Relaxed surfaces of C2BN (Cm)

Miller indices refer to the conventional cell with roughly a = 7.0 Å, b = 7.5 Å, c = 4.3 Å, beta = 101.9°. A slab's termination, or an adsorbate's site, needn't be the most stable one. Unless it was free, the lattice is the bulk crystal's, which may come from another functional.

A (100) slab (9 B, 18 C and 9 N atoms), relaxed in r2SCAN with the first 12 atoms held:
36
Lattice="4.2963 0 0 0 7.467 0 0 0 20.1176" pbc="T T F"
C 0.057 0 10.046
C 2.904 0 10.047
C 0.757 1.212 10.049
C 0.757 6.255 10.049
C 2.163 1.222 10.051
N 2.821 2.465 10.063
B 4.263 2.489 10.066
N 0.662 3.734 10.072
B 2.086 3.734 10.068
N 2.821 5.002 10.063
B 4.263 4.978 10.066
C 2.163 6.245 10.051
N 1.311 0 6.601
B 2.736 0 6.612
B 0.617 1.245 6.61
N 3.47 1.268 6.61
C 1.406 2.522 6.606
C 2.813 2.513 6.607
C 0.708 3.734 6.604
C 3.551 3.734 6.607
C 1.406 4.945 6.606
C 2.813 4.954 6.607
B 0.617 6.222 6.61
N 3.47 6.199 6.61
B 1.399 0 13.513
N 4.27 0 13.523
B 3.575 1.245 13.515
N 2.133 1.268 13.516
C 0.068 2.522 13.512
C 1.476 2.512 13.513
C 2.214 3.734 13.512
C 3.666 3.734 13.513
C 0.068 4.945 13.512
C 1.476 4.955 13.513
N 2.133 6.199 13.516
B 3.575 6.222 13.515

A (010) slab (9 B, 18 C and 9 N atoms), relaxed in r2SCAN:
36
Lattice="4.2963 0 0 1.3369 6.9119 0 0 0 23.1835" pbc="T T F"
N 4.166 6.825 6.542
C 1.484 3.537 6.733
C 2.718 3.535 6.763
B 5.414 6.832 6.876
C 4.959 3.501 7.848
N 2.076 6.874 7.85
B 3.509 6.867 7.803
C 3.541 3.501 7.87
C 1.383 3.466 9.06
C 2.79 3.467 9.091
B 1.366 6.901 9.113
N 4.222 6.9 9.126
N 3.449 3.437 10.329
B 4.888 3.433 10.346
C 0.827 0.016 10.381
C 2.233 0.011 10.368
C 0.126 0.02 11.592
C 2.97 0.019 11.592
N 1.291 3.422 11.592
B 2.713 3.427 11.592
C 0.827 0.016 12.803
C 2.233 0.011 12.815
B 4.888 3.433 12.837
N 3.449 3.437 12.854
C 1.383 3.466 14.123
C 2.79 3.467 14.092
B 1.366 6.901 14.071
N 4.222 6.9 14.058
C 3.541 3.501 15.313
C 4.959 3.501 15.335
N 2.076 6.874 15.334
B 3.509 6.867 15.381
B 5.414 6.832 16.308
C 2.718 3.535 16.421
C 1.484 3.537 16.451
N 4.166 6.825 16.641

A (310) slab (15 B, 30 C and 15 N atoms), relaxed in r2SCAN with the first 24 atoms held:
60
Lattice="4.2963 0 0 0.6685 11.7216 0 0 0 23.8194" pbc="T T F"
C 0.057 0.003 9.872
C 2.904 0.003 9.872
C 0.757 1.161 10.232
C 2.163 1.17 10.237
N 2.821 2.354 10.615
B 4.263 2.376 10.625
N 0.662 3.563 10.997
B 2.086 3.565 10.993
N 2.821 4.778 11.363
B 4.263 4.754 11.358
C 0.757 5.979 11.719
C 2.163 5.969 11.718
C 2.904 7.138 12.074
C 4.353 7.139 12.073
C 0.757 8.296 12.434
C 2.163 8.305 12.439
N 2.821 9.489 12.816
B 4.263 9.511 12.826
N 0.662 10.699 13.199
B 2.086 10.7 13.195
N 2.152 0.191 13.564
B 3.595 0.168 13.56
C 0.089 1.393 13.921
C 1.495 1.382 13.92
N 1.297 0.888 6.549
B 2.517 1.306 6.689
B 0.66 2.126 6.929
N 3.501 2.249 6.968
C 1.423 3.414 7.31
C 2.831 3.455 7.324
C 0.728 4.583 7.662
C 3.573 4.606 7.671
C 1.425 5.744 8.019
C 2.833 5.767 8.028
B 0.636 6.966 8.405
N 3.489 6.951 8.398
N 1.33 8.157 8.771
B 2.754 8.16 8.777
B 0.636 9.346 9.144
N 3.489 9.37 9.15
C 1.425 10.567 9.519
C 2.832 10.559 9.514
C 2.234 2.549 14.279
C 3.686 2.549 14.282
C 1.496 3.712 14.648
C 4.385 3.704 14.646
N 2.154 4.898 15.026
B 3.597 4.92 15.033
B 1.421 6.106 15.399
N 4.292 6.108 15.414
N 2.155 7.319 15.772
B 3.598 7.301 15.767
C 1.498 8.507 16.124
C 4.391 8.526 16.13
C 2.238 9.679 16.469
C 3.682 9.688 16.475
C 1.517 10.867 16.82
C 4.416 10.855 16.816
B 2.753 0.151 17.112
N 1.468 0.324 17.167

A (110) slab (9 B, 18 C and 9 N atoms), relaxed in r2SCAN with the first 12 atoms held:
36
Lattice="4.2963 0 0 0.6685 5.0875 0 0 0 27.5507" pbc="T T F"
N 0.662 2.73 11.665
B 2.086 2.733 11.662
B 4.263 3.647 12.506
N 2.821 3.667 12.521
C 0.757 4.596 13.362
C 2.163 4.587 13.356
C 2.236 0.4 14.183
C 3.685 0.4 14.183
C 1.495 1.294 15.017
C 4.385 1.287 15.008
N 2.152 2.198 15.87
B 3.595 2.213 15.888
N 1.296 2.271 6.47
B 2.516 2.593 6.767
B 0.66 3.217 7.351
N 3.499 3.313 7.439
C 1.422 4.201 8.267
C 2.83 4.233 8.293
C 0.06 0.007 9.097
C 2.905 0.025 9.113
C 0.757 0.893 9.929
C 2.165 0.909 9.945
N 2.821 1.81 10.799
B 4.264 1.82 10.813
B 1.417 3.127 16.731
N 4.29 3.126 16.737
B 3.596 4.048 17.573
N 2.152 4.064 17.584
C 1.495 4.985 18.412
C 4.389 5.001 18.424
C 1.567 0.805 19.229
C 3.011 0.81 19.24
C 0.846 1.72 20.064
C 3.745 1.711 20.057
B 2.751 2.495 20.769
N 1.466 2.63 20.889
